Relaxed point defects in NaZr5N7 (Cmcm)

Each is one defect in a periodic cell, named by the atoms that it adds and removes. Nearby atoms may have rearranged, and its site needn't be the most stable one. Unless it was free, the lattice is the bulk crystal's, which may come from another functional.

N in place of one Zr atom (N71Na10Zr49, charge -6, atomic moments summing to 0.7 μB), loosely relaxed in r2SCAN:
130
Lattice="-8.0423 -5.3624 0 8.0423 -5.3624 0 0 0 19.7958" pbc="T T T"
Zr -1.691 -5.375 0.001
Zr -4.99 -5.312 0.03
N -1.731 -9.143 0.64
N 1.731 -9.042 0.633
N 0.014 -3.876 0.633
N 3.218 -3.926 0.641
N -3.281 -3.974 0.654
Zr 0.002 -8.022 1.42
Zr -3.23 -7.905 1.545
Zr 3.208 -7.873 1.579
Zr -1.571 -2.468 1.592
Zr 1.536 -2.502 1.643
N -4.903 -6.41 1.968
N -1.624 -6.422 1.957
N 1.606 -6.403 1.981
N 4.868 -6.389 1.997
N -0.053 -1.247 2.362
Zr -0.019 -5.118 3.122
Zr -3.236 -5.042 3.128
Zr 3.209 -5.038 3.148
N -0.007 -9.068 3.192
Zr -6.459 -5.067 3.173
Zr 6.431 -5.065 3.158
N -1.622 -3.734 3.229
N -4.832 -3.675 3.269
N 1.581 -3.709 3.27
N 4.795 -3.663 3.259
Na -0.028 -2.293 4.78
Na -1.637 -7.691 4.885
Na 1.605 -7.685 4.885
N -3.234 -5.9 4.936
N -0.017 -5.924 4.942
N 3.206 -5.899 4.946
Na -3.23 -2.324 4.922
Na 3.204 -2.323 4.934
N -6.428 -5.882 4.981
N 6.391 -5.87 4.98
N -0.007 -9.038 6.661
Zr -3.228 -5.083 6.713
Zr -0.009 -5.076 6.707
Zr 3.212 -5.081 6.724
Zr 6.424 -5.064 6.749
N -4.829 -3.683 6.663
N -1.62 -3.691 6.651
N 1.603 -3.692 6.656
N 4.809 -3.68 6.665
Zr -6.443 -5.065 6.751
N -4.834 -6.416 7.924
N -1.616 -6.413 7.921
N 1.601 -6.414 7.922
N 4.818 -6.415 7.926
N -0.008 -1.052 7.931
Zr -3.224 -7.916 8.337
Zr -0.006 -7.91 8.332
Zr 3.212 -7.918 8.335
Zr -1.613 -2.562 8.325
Zr 1.599 -2.561 8.326
N -1.616 -9.262 9.256
N 1.602 -9.264 9.253
N -3.222 -3.899 9.258
N -0.007 -3.899 9.256
N 3.209 -3.899 9.259
Zr -0.008 -10.716 9.897
Zr -4.829 -5.353 9.896
Zr -1.615 -5.354 9.898
Zr 1.602 -5.354 9.899
Zr 4.818 -5.354 9.899
N -3.221 -6.808 10.536
N -0.006 -6.809 10.538
N 3.21 -6.808 10.537
N -1.615 -1.445 10.54
N 1.604 -1.443 10.543
Zr -1.612 -8.146 11.47
Zr 1.6 -8.145 11.469
Zr -3.224 -2.79 11.461
Zr -0.008 -2.797 11.463
Zr 3.213 -2.791 11.459
N -0.005 -9.657 11.864
N -4.832 -4.292 11.87
N -1.613 -4.293 11.875
N 1.603 -4.292 11.874
N 4.822 -4.291 11.874
Zr -6.439 -5.646 13.036
N -4.825 -7.024 13.13
N -1.616 -7.017 13.143
N 1.607 -7.017 13.141
N 4.818 -7.025 13.132
Zr -3.223 -5.625 13.078
Zr -0.004 -5.631 13.093
Zr 3.215 -5.626 13.075
Zr 6.431 -5.641 13.053
N -0.003 -1.67 13.136
N -6.419 -4.821 14.807
N 6.425 -4.832 14.827
Na -3.206 -8.393 14.857
Na 3.216 -8.386 14.86
N -3.217 -4.807 14.854
N 0.002 -4.792 14.86
N 3.222 -4.815 14.852
Na -1.619 -3.023 14.921
Na 1.622 -3.033 14.914
Na -0.001 -8.405 15.028
N 4.817 -7.053 16.523
N -4.793 -7.04 16.494
N 1.6 -7.014 16.544
N -1.594 -6.994 16.556
Zr 3.204 -5.698 16.65
Zr -6.43 -5.627 16.606
Zr 6.433 -5.638 16.643
N 0.002 -1.625 16.631
Zr -3.199 -5.675 16.655
Zr 0.014 -5.609 16.684
N 0.004 -9.492 17.541
N -4.906 -4.329 17.816
N -1.607 -4.267 17.834
N 1.635 -4.332 17.806
N 4.897 -4.322 17.794
Zr -1.546 -8.229 18.223
Zr 1.549 -8.232 18.227
Zr 3.29 -2.861 18.164
Zr -3.247 -2.823 18.223
Zr -0.041 -2.688 18.385
N 1.862 -1.636 18.972
N -3.198 -6.767 19.129
N -0.006 -6.8 19.147
N 3.231 -6.742 19.141
N -1.818 -1.594 19.177
N 0.923 -0.945 19.638
Zr 4.977 -5.378 19.793
Zr 1.674 -5.334 19.78

Na in place of one N atom (N69Na11Zr50, charge +2), loosely relaxed in r2SCAN:
130
Lattice="-8.0423 -5.3624 0 8.0423 -5.3624 0 0 0 19.7958" pbc="T T T"
N -1.714 -9.202 0.501
N 1.71 -9.2 0.502
N -3.194 -3.939 0.611
N -0.001 -3.93 0.562
N 3.187 -3.937 0.612
Zr -0.001 -7.94 1.429
Zr -1.762 -2.658 1.376
Zr 1.754 -2.658 1.375
Zr -3.16 -7.867 1.513
Zr 3.159 -7.865 1.513
N -1.577 -6.466 1.974
N 1.572 -6.468 1.974
N -4.863 -6.418 1.953
N 4.859 -6.417 1.955
N -0.002 -9.905 2.466
Zr -0.001 -5.103 3.115
Zr -3.135 -5.03 3.148
Zr 3.131 -5.031 3.148
Zr -6.172 -5.12 3.204
Zr 6.168 -5.118 3.204
N -4.782 -3.634 3.239
N -1.569 -3.636 3.166
N 1.565 -3.635 3.165
N 4.777 -3.633 3.238
Na -0.002 -2.013 3.813
N 0.002 -5.938 4.905
N -3.242 -5.835 4.926
N 3.243 -5.834 4.927
N -6.474 -5.961 4.976
N 6.474 -5.959 4.975
Na -3.253 -2.329 4.965
Na 3.256 -2.33 4.963
Na -1.702 -7.606 5.129
Na 1.707 -7.606 5.129
Na 0.003 -2.206 5.873
N 0.003 -9.043 6.623
Zr 0.004 -5.098 6.712
Zr -6.419 -5.04 6.747
Zr -3.219 -5.028 6.74
Zr 3.226 -5.028 6.741
Zr 6.426 -5.039 6.747
N -4.829 -3.671 6.653
N -1.588 -3.698 6.702
N 1.594 -3.697 6.702
N 4.834 -3.67 6.652
N -1.602 -6.451 7.893
N 1.609 -6.451 7.892
N -4.822 -6.434 7.923
N 4.83 -6.434 7.923
N 0.003 -1.092 7.928
Zr -3.208 -7.867 8.33
Zr 0.004 -7.897 8.318
Zr 3.215 -7.866 8.33
Zr -1.629 -2.527 8.391
Zr 1.636 -2.526 8.39
N -1.6 -9.295 9.244
N 1.61 -9.295 9.243
N -3.216 -3.925 9.261
N 0.006 -3.932 9.3
N 3.225 -3.925 9.261
Zr -8.038 -5.359 9.908
Zr -4.816 -5.352 9.905
Zr -1.599 -5.36 9.903
Zr 1.607 -5.361 9.903
Zr 4.824 -5.352 9.905
N -3.211 -6.788 10.501
N 0.002 -6.787 10.495
N 3.218 -6.788 10.501
N -1.607 -1.424 10.511
N 1.614 -1.424 10.511
Zr -1.605 -8.19 11.47
Zr 1.612 -8.189 11.469
Zr -3.216 -2.826 11.483
Zr 0.003 -2.835 11.486
Zr 3.223 -2.826 11.483
N 0.005 -9.63 11.851
N -4.824 -4.265 11.854
N -1.608 -4.272 11.854
N 1.617 -4.272 11.854
N 4.832 -4.265 11.854
Zr 0.004 -5.655 13.044
N -4.82 -7.01 13.119
N -1.603 -7.017 13.11
N 1.613 -7.017 13.111
N 4.831 -7.01 13.12
Zr -6.431 -5.647 13.061
Zr -3.21 -5.647 13.059
Zr 3.219 -5.648 13.058
Zr 6.439 -5.647 13.06
N 0.005 -1.646 13.121
Na -3.21 -8.386 14.819
Na 0.003 -8.37 14.802
Na 3.217 -8.386 14.82
N -6.44 -4.779 14.823
N -3.212 -4.781 14.817
N 0.004 -4.774 14.795
N 3.219 -4.782 14.816
N 6.446 -4.779 14.822
Na -1.605 -3.014 14.824
Na 1.612 -3.014 14.823
N -4.841 -7.008 16.517
N -1.603 -6.997 16.522
N 1.603 -6.997 16.524
N 4.843 -7.007 16.52
N -0.001 -1.648 16.536
Zr -6.441 -5.628 16.583
Zr -3.218 -5.63 16.581
Zr -0.001 -5.619 16.551
Zr 3.217 -5.63 16.58
Zr 6.44 -5.626 16.582
N 0 -9.675 17.838
N -4.799 -4.282 17.771
N -1.6 -4.286 17.795
N 1.599 -4.286 17.795
N 4.796 -4.282 17.77
Zr -3.232 -2.799 18.145
Zr 3.228 -2.797 18.145
Zr 1.629 -8.152 18.18
Zr -1.633 -8.15 18.18
Zr -0.001 -2.788 18.197
N -3.242 -6.818 19.122
N 3.241 -6.817 19.124
N -0.003 -6.888 19.195
N -1.57 -1.413 19.203
N 1.566 -1.415 19.194
Zr -0.001 -10.606 19.721
Zr -1.587 -5.362 19.694
Zr 1.581 -5.366 19.692
Zr -4.82 -5.325 19.729
Zr 4.816 -5.325 19.726

Na in place of one N atom (N69Na11Zr50, charge +4), loosely relaxed in r2SCAN:
130
Lattice="-8.0423 -5.3624 0 8.0423 -5.3624 0 0 0 19.7958" pbc="T T T"
N -1.613 -9.309 0.604
N 1.602 -9.309 0.602
N 0.014 -3.975 0.629
N -3.247 -3.942 0.577
N 3.235 -3.937 0.58
Zr -3.217 -7.923 1.541
Zr -0.009 -7.928 1.528
Zr 3.208 -7.905 1.533
Zr -1.662 -2.456 1.484
Zr 1.654 -2.459 1.504
N -1.592 -6.457 1.905
N 1.582 -6.442 1.906
N -4.807 -6.452 1.967
N 4.802 -6.452 1.963
N -0.003 -1.082 1.953
Zr 0.022 -4.923 2.461
Zr -3.216 -5.076 3.098
Zr -6.434 -5.048 3.146
N -1.578 -3.741 3.086
N -0.013 -9.042 3.232
Zr 3.165 -5.07 3.156
Zr 6.419 -5.069 3.157
N -4.813 -3.7 3.205
N 1.526 -3.721 3.164
N 4.795 -3.71 3.224
Na -1.783 -7.908 4.95
N 2.995 -5.895 4.95
N 6.397 -5.9 4.949
N -6.333 -5.847 4.949
N -2.902 -5.805 4.949
Na -0.841 -4.625 4.949
Na 3.278 -2.277 4.95
Na 0.109 -2.14 4.949
Na 1.722 -7.879 4.951
Na -3.305 -2.273 4.951
N -0.012 -9.043 6.667
Zr 3.165 -5.071 6.744
Zr 6.419 -5.07 6.742
N -4.813 -3.701 6.694
N 1.527 -3.722 6.735
N 4.795 -3.71 6.675
Zr -3.216 -5.077 6.801
Zr -6.434 -5.049 6.753
N -1.577 -3.742 6.813
Zr 0.023 -4.923 7.438
N -4.806 -6.453 7.931
N 4.802 -6.453 7.936
N -0.003 -1.083 7.944
N -1.591 -6.458 7.993
N 1.582 -6.443 7.991
Zr -3.215 -7.924 8.358
Zr -0.008 -7.929 8.37
Zr 3.208 -7.905 8.365
Zr -1.66 -2.457 8.415
Zr 1.654 -2.459 8.394
N -1.612 -9.31 9.294
N 1.602 -9.31 9.295
N 0.014 -3.975 9.269
N -3.246 -3.942 9.32
N 3.235 -3.937 9.317
Zr -4.832 -5.344 9.947
Zr 4.823 -5.342 9.941
Zr -0.002 -0.014 9.931
Zr -1.67 -5.423 10.064
Zr 1.662 -5.418 10.073
N -1.606 -1.462 10.52
N 1.598 -1.465 10.512
N -3.225 -6.804 10.555
N -0.005 -6.813 10.592
N 3.22 -6.804 10.554
Zr -1.601 -8.234 11.545
Zr 1.591 -8.231 11.542
Zr -3.232 -2.843 11.519
Zr -0.003 -2.831 11.524
Zr 3.226 -2.841 11.515
N -0.003 -9.666 11.899
N -4.833 -4.295 11.894
N -1.605 -4.281 11.896
N 1.603 -4.278 11.901
N 4.825 -4.295 11.894
Zr -6.436 -5.675 13.102
Zr -3.228 -5.669 13.107
Zr -0.003 -5.679 13.104
Zr 3.224 -5.669 13.108
Zr 6.432 -5.676 13.1
N -4.829 -7.033 13.154
N -1.618 -7.036 13.162
N 1.615 -7.035 13.161
N 4.826 -7.036 13.155
N -0.001 -1.681 13.156
Na -3.213 -8.408 14.845
Na -0.002 -8.415 14.845
Na 3.212 -8.408 14.845
N -6.437 -4.797 14.846
N -3.223 -4.784 14.846
N -0.001 -4.796 14.846
N 3.222 -4.783 14.846
N 6.435 -4.8 14.846
Na -1.607 -3.051 14.846
Na 1.606 -3.051 14.846
N -4.83 -7.034 16.538
N -1.619 -7.037 16.53
N 1.614 -7.035 16.531
N 4.825 -7.036 16.537
N -0.001 -1.681 16.536
Zr -6.437 -5.675 16.591
Zr -3.229 -5.67 16.585
Zr -0.004 -5.68 16.587
Zr 3.224 -5.67 16.584
Zr 6.431 -5.677 16.592
N -0.004 -9.667 17.794
N -4.833 -4.296 17.799
N -1.606 -4.282 17.797
N 1.602 -4.279 17.791
N 4.824 -4.296 17.799
Zr -1.602 -8.234 18.148
Zr 1.591 -8.232 18.149
Zr -3.233 -2.842 18.174
Zr -0.003 -2.831 18.168
Zr 3.225 -2.841 18.177
N -3.226 -6.804 19.138
N -0.005 -6.814 19.101
N 3.219 -6.804 19.139
N -1.606 -1.463 19.174
N 1.597 -1.465 19.182
Zr -1.671 -5.425 19.629
Zr 1.662 -5.418 19.62
Zr -4.833 -5.344 19.747
Zr 4.822 -5.343 19.752
Zr -0.003 -0.013 19.762

Na in place of one N atom (N69Na11Zr50, charge -2), loosely relaxed in r2SCAN:
130
Lattice="-8.0423 -5.3624 0 8.0423 -5.3624 0 0 0 19.7958" pbc="T T T"
N -1.608 -9.277 0.622
N 1.606 -9.28 0.626
N -3.218 -3.906 0.6
N 0.001 -3.908 0.564
N 3.217 -3.906 0.599
Zr -1.71 -2.618 1.42
Zr 1.709 -2.621 1.422
Zr -3.187 -7.883 1.523
Zr 0.002 -7.948 1.537
Zr 3.189 -7.886 1.52
N -4.828 -6.411 1.946
N -1.608 -6.416 1.947
N 1.607 -6.416 1.948
N 4.825 -6.408 1.949
Zr -3.183 -5.065 3.139
Zr 0 -5.098 3.118
Zr 3.184 -5.067 3.139
N -0.001 -9.116 3.186
Zr -6.345 -5.012 3.163
Zr 6.343 -5.011 3.165
N -4.794 -3.657 3.226
N -1.587 -3.656 3.166
N 1.585 -3.656 3.167
N 4.792 -3.656 3.226
Na -0.002 -2.058 3.826
N -6.474 -5.933 4.925
N -3.208 -5.867 4.927
N 0.001 -5.894 4.916
N 3.209 -5.867 4.927
N 6.474 -5.933 4.926
Na -3.25 -2.316 4.928
Na 3.25 -2.316 4.927
Na -1.61 -7.657 5.01
Na 1.612 -7.658 5.01
Na 0.002 -2.202 5.876
N 0.001 -9.054 6.633
N -4.827 -3.68 6.633
N 4.829 -3.68 6.633
Zr -6.417 -5.06 6.733
Zr -3.212 -5.058 6.739
Zr 0.002 -5.109 6.739
Zr 3.215 -5.058 6.739
Zr 6.421 -5.059 6.734
N -1.594 -3.689 6.687
N 1.596 -3.689 6.686
N -4.821 -6.414 7.909
N -1.605 -6.422 7.896
N 1.609 -6.422 7.895
N 4.825 -6.413 7.909
N 0.002 -1.066 7.908
Zr -3.208 -7.912 8.327
Zr 0.004 -7.935 8.33
Zr 3.214 -7.912 8.328
Zr -1.63 -2.568 8.398
Zr 1.634 -2.567 8.397
N -1.605 -9.277 9.225
N 1.61 -9.277 9.225
N -3.222 -3.909 9.243
N 3.226 -3.909 9.243
N 0.002 -3.913 9.276
Zr -8.04 -5.362 9.89
Zr -4.817 -5.355 9.888
Zr -1.602 -5.366 9.897
Zr 1.607 -5.366 9.897
Zr 4.823 -5.355 9.887
N -3.213 -6.82 10.526
N 0.003 -6.818 10.526
N 3.219 -6.819 10.527
N -1.606 -1.455 10.532
N 1.612 -1.456 10.532
Zr -1.606 -8.164 11.445
Zr 1.61 -8.163 11.444
Zr -3.221 -2.801 11.455
Zr 0.002 -2.808 11.459
Zr 3.225 -2.801 11.455
N 0.003 -9.669 11.853
N -4.824 -4.302 11.859
N -1.609 -4.306 11.862
N 1.615 -4.307 11.862
N 4.83 -4.302 11.859
Zr 0.003 -5.653 13.031
Zr -6.431 -5.648 13.031
Zr -3.213 -5.646 13.032
Zr 3.218 -5.646 13.031
Zr 6.438 -5.648 13.03
N -4.821 -7.028 13.126
N -1.605 -7.033 13.122
N 1.612 -7.033 13.122
N 4.828 -7.028 13.126
N 0.004 -1.665 13.13
Na -3.211 -8.387 14.781
Na 0.003 -8.393 14.774
Na 3.217 -8.387 14.78
N -6.432 -4.799 14.815
N -3.214 -4.798 14.815
N 0.003 -4.801 14.811
N 3.221 -4.798 14.814
N 6.438 -4.799 14.814
Na -1.603 -3.024 14.795
Na 1.609 -3.025 14.794
N -4.828 -7.019 16.516
N -1.61 -7.023 16.514
N 1.613 -7.023 16.515
N 4.831 -7.019 16.517
N 0.001 -1.654 16.526
Zr -6.428 -5.637 16.583
Zr -3.219 -5.635 16.584
Zr 0.001 -5.643 16.575
Zr 3.221 -5.633 16.583
Zr 6.43 -5.636 16.582
N 0.002 -9.669 17.806
N -4.819 -4.288 17.787
N -1.609 -4.291 17.777
N 1.61 -4.291 17.778
N 4.82 -4.291 17.787
Zr -1.617 -8.134 18.189
Zr 1.617 -8.134 18.187
Zr -3.228 -2.803 18.168
Zr 0 -2.813 18.181
Zr 3.229 -2.803 18.169
N -3.223 -6.823 19.121
N 0 -6.823 19.111
N 3.224 -6.824 19.123
N -1.599 -1.434 19.142
N 1.597 -1.434 19.135
Zr 0 -10.678 19.659
Zr -1.585 -5.364 19.732
Zr 1.583 -5.365 19.73
Zr 4.826 -5.351 19.76
Zr -4.822 -5.349 19.761

Na in place of one Zr atom (N70Na11Zr49, charge -3, atomic moments summing to 1.3 μB), loosely relaxed in r2SCAN:
130
Lattice="-8.0423 -5.3624 0 8.0423 -5.3624 0 0 0 19.7958" pbc="T T T"
Zr 0 -10.701 0.002
Zr -1.599 -5.36 0.018
Zr 1.6 -5.359 0.017
N 0 -3.912 0.542
N -1.61 -9.298 0.59
N 1.613 -9.299 0.589
N -3.202 -3.946 0.582
N 3.207 -3.947 0.583
Zr -3.244 -7.896 1.566
Zr 3.246 -7.897 1.566
Zr 0.001 -7.817 1.603
Zr -1.596 -2.544 1.585
Zr 1.6 -2.548 1.582
N -1.684 -6.487 1.887
N 1.685 -6.487 1.885
N -4.833 -6.435 1.918
N 4.833 -6.435 1.917
N 0.002 -1.065 1.941
Zr -6.417 -5.078 3.145
Zr 6.418 -5.08 3.144
N -0.001 -9.073 3.202
Na -0.001 -5.059 3.204
Zr -3.121 -5.034 3.153
Zr 3.12 -5.031 3.152
N -4.827 -3.725 3.209
N 4.826 -3.727 3.208
N -1.769 -3.537 3.252
N 1.763 -3.539 3.253
Na -0.001 -2.401 4.816
Na -1.605 -7.772 4.923
Na 1.599 -7.771 4.922
N -6.416 -5.9 4.945
N 6.414 -5.899 4.945
Na -3.24 -2.321 4.908
Na 3.237 -2.321 4.909
N -3.116 -5.918 4.954
N 3.112 -5.917 4.953
N -0.004 -6.11 5.192
N 0.001 -9.099 6.683
Zr -6.427 -5.098 6.733
Zr -3.205 -5.08 6.729
Zr 3.207 -5.081 6.728
Zr 6.43 -5.098 6.733
N -4.824 -3.709 6.676
N -1.62 -3.69 6.697
N 1.62 -3.69 6.697
N 4.824 -3.71 6.677
Zr 0.001 -5.037 6.834
N -4.824 -6.438 7.943
N 4.825 -6.438 7.943
N -1.622 -6.428 7.975
N 1.623 -6.428 7.975
N 0.001 -1.079 7.951
Zr -3.214 -7.913 8.337
Zr 0.002 -7.908 8.306
Zr 3.218 -7.913 8.337
Zr -1.61 -2.542 8.355
Zr 1.614 -2.542 8.355
N -1.607 -9.276 9.279
N 1.61 -9.276 9.279
N -3.22 -3.913 9.295
N 0.001 -3.915 9.298
N 3.222 -3.913 9.294
Zr 0.001 -10.714 9.906
Zr -4.823 -5.358 9.913
Zr -1.612 -5.364 9.923
Zr 1.614 -5.364 9.924
Zr 4.825 -5.358 9.913
N -3.221 -6.801 10.559
N 0.001 -6.801 10.556
N 3.223 -6.801 10.559
N -1.608 -1.436 10.553
N 1.61 -1.436 10.553
Zr -1.606 -8.175 11.483
Zr 1.607 -8.175 11.482
Zr -3.219 -2.812 11.487
Zr 0 -2.813 11.487
Zr 3.22 -2.812 11.487
N 0.002 -9.647 11.885
N -4.825 -4.286 11.888
N -1.608 -4.283 11.897
N 1.611 -4.283 11.897
N 4.828 -4.286 11.888
N -1.606 -7.028 13.15
N 1.61 -7.028 13.15
Zr -3.217 -5.651 13.074
Zr 0.001 -5.65 13.075
Zr 3.219 -5.651 13.074
Zr -6.433 -5.648 13.073
Zr 6.435 -5.647 13.073
N -4.824 -7.026 13.153
N 4.828 -7.026 13.153
N 0.002 -1.661 13.151
N -6.431 -4.802 14.844
N -3.213 -4.808 14.847
N 0.002 -4.807 14.847
N 3.218 -4.808 14.847
N 6.435 -4.802 14.845
Na -1.607 -3.035 14.846
Na 1.61 -3.035 14.846
Na -3.217 -8.399 14.852
Na 0.002 -8.399 14.859
Na 3.221 -8.399 14.852
N -4.825 -7.029 16.527
N -1.604 -7.023 16.549
N 1.607 -7.024 16.549
N 4.828 -7.029 16.527
N 0.002 -1.659 16.526
Zr -6.434 -5.663 16.622
Zr -3.216 -5.663 16.622
Zr 0.001 -5.653 16.624
Zr 3.218 -5.663 16.623
Zr 6.435 -5.664 16.622
N 0 -9.625 17.797
N -4.823 -4.267 17.786
N -1.608 -4.271 17.785
N 1.61 -4.272 17.784
N 4.826 -4.267 17.786
Zr -1.615 -8.194 18.213
Zr 1.616 -8.196 18.211
Zr -3.211 -2.83 18.196
Zr 0.002 -2.828 18.204
Zr 3.212 -2.831 18.195
N -3.235 -6.797 19.123
N 3.233 -6.795 19.122
N -1.608 -1.407 19.099
N 1.609 -1.406 19.1
N 0.001 -6.798 19.163
Zr -4.829 -5.368 19.786
Zr 4.831 -5.37 19.786

Na in place of one Zr atom (N70Na11Zr49, charge -1), loosely relaxed in r2SCAN:
130
Lattice="-8.0423 -5.3624 0 8.0423 -5.3624 0 0 0 19.7958" pbc="T T T"
Zr -1.6 -5.361 0.007
Zr 1.601 -5.363 0.005
N 0.002 -3.915 0.54
N -1.609 -9.302 0.6
N 1.614 -9.302 0.599
N 3.203 -3.951 0.594
N -3.2 -3.95 0.592
Zr -3.243 -7.891 1.55
Zr 3.246 -7.89 1.551
Zr 0.002 -7.815 1.591
Zr -1.594 -2.545 1.564
Zr 1.598 -2.546 1.563
N -1.685 -6.485 1.883
N 1.687 -6.485 1.88
N -4.835 -6.435 1.918
N 4.837 -6.435 1.916
N 0.001 -1.064 1.941
Zr -6.411 -5.07 3.111
Zr 6.412 -5.07 3.111
Zr -3.11 -5.017 3.113
Zr 3.108 -5.014 3.11
N -0.001 -9.078 3.198
Na -0.001 -5.06 3.167
N -4.821 -3.725 3.203
N 4.819 -3.727 3.202
N -1.767 -3.536 3.247
N 1.763 -3.537 3.247
Na -0.001 -2.408 4.77
Na -1.583 -7.797 4.874
Na 1.589 -7.804 4.875
N -6.394 -5.9 4.942
N 6.388 -5.9 4.942
Na -3.251 -2.339 4.865
Na 3.25 -2.336 4.866
N -3.064 -5.927 4.954
N 3.061 -5.927 4.952
N 0.013 -6.095 5.172
N -0.001 -9.107 6.694
Zr -6.424 -5.088 6.738
Zr -3.193 -5.063 6.744
Zr 3.193 -5.064 6.744
Zr 6.424 -5.086 6.738
N -4.816 -3.717 6.692
N -1.62 -3.687 6.717
N 1.619 -3.687 6.719
N 4.813 -3.718 6.693
Zr 0.002 -5.026 6.817
N -4.82 -6.447 7.947
N 4.821 -6.447 7.948
N -1.621 -6.439 7.978
N 1.623 -6.438 7.98
N 0 -1.087 7.955
Zr -3.215 -7.891 8.342
Zr 0.001 -7.882 8.301
Zr 3.217 -7.891 8.341
Zr -1.611 -2.515 8.363
Zr 1.612 -2.515 8.365
N -1.608 -9.288 9.292
N 1.611 -9.288 9.293
N -3.218 -3.926 9.307
N 0.002 -3.928 9.309
N 3.221 -3.926 9.307
Zr 0 -10.708 9.915
Zr -4.823 -5.354 9.924
Zr -1.611 -5.363 9.933
Zr 1.612 -5.364 9.934
Zr 4.824 -5.354 9.924
N -3.222 -6.788 10.541
N -0.001 -6.788 10.536
N 3.222 -6.788 10.542
N -1.61 -1.421 10.538
N 1.609 -1.421 10.538
Zr -1.607 -8.192 11.5
Zr 1.607 -8.192 11.499
Zr -3.218 -2.828 11.505
Zr 0 -2.826 11.502
Zr 3.218 -2.828 11.505
N 0.001 -9.629 11.881
N -4.826 -4.268 11.886
N -1.608 -4.266 11.894
N 1.609 -4.265 11.894
N 4.827 -4.268 11.886
N -4.824 -7.017 13.146
N -1.607 -7.019 13.142
N 1.61 -7.019 13.142
N 4.828 -7.017 13.147
Zr -6.433 -5.65 13.093
Zr -3.216 -5.652 13.093
Zr 0.001 -5.652 13.092
Zr 3.218 -5.653 13.093
Zr 6.435 -5.65 13.093
N 0.001 -1.653 13.144
Na -3.217 -8.401 14.891
Na 0.002 -8.402 14.898
Na 3.221 -8.401 14.891
N -6.431 -4.798 14.85
N -3.213 -4.804 14.852
N 0.002 -4.804 14.851
N 3.218 -4.804 14.852
N 6.435 -4.798 14.85
Na -1.607 -3.037 14.885
Na 1.61 -3.037 14.886
N -4.825 -7.033 16.527
N -1.605 -7.029 16.549
N 1.608 -7.029 16.549
N 4.829 -7.033 16.527
N 0.002 -1.662 16.525
Zr -6.434 -5.67 16.631
Zr -3.216 -5.669 16.632
Zr 0.001 -5.662 16.631
Zr 3.218 -5.669 16.632
Zr 6.436 -5.67 16.632
N 0.001 -9.63 17.799
N -4.824 -4.271 17.788
N -1.607 -4.278 17.784
N 1.61 -4.278 17.783
N 4.825 -4.271 17.788
Zr -1.614 -8.199 18.213
Zr 1.616 -8.2 18.213
Zr -3.209 -2.836 18.194
Zr 0.002 -2.834 18.202
Zr 3.211 -2.835 18.195
N -3.235 -6.802 19.12
N 3.236 -6.8 19.119
N -1.608 -1.409 19.097
N 1.609 -1.409 19.098
N 0 -6.8 19.161
Zr 0 -10.704 19.789
Zr -4.829 -5.371 19.778
Zr 4.831 -5.371 19.779
